Relaxed crystal structures

Mg4ZnO5 (I4/mmm), relaxed in r2SCAN:
{"group": "I4/mmm", "cell": {"a": 2.984, "c": 21.088}, "sites": [["Zn", "2a", 0, 0, 0], ["Mg", "4e", 0, 0, 0.2004], ["Mg", "4e", 0, 0, 0.4001], ["O", "4e", 0, 0, 0.1011], ["O", "4e", 0, 0, 0.2999], ["O", "2b", 0, 0, 0.5]]}
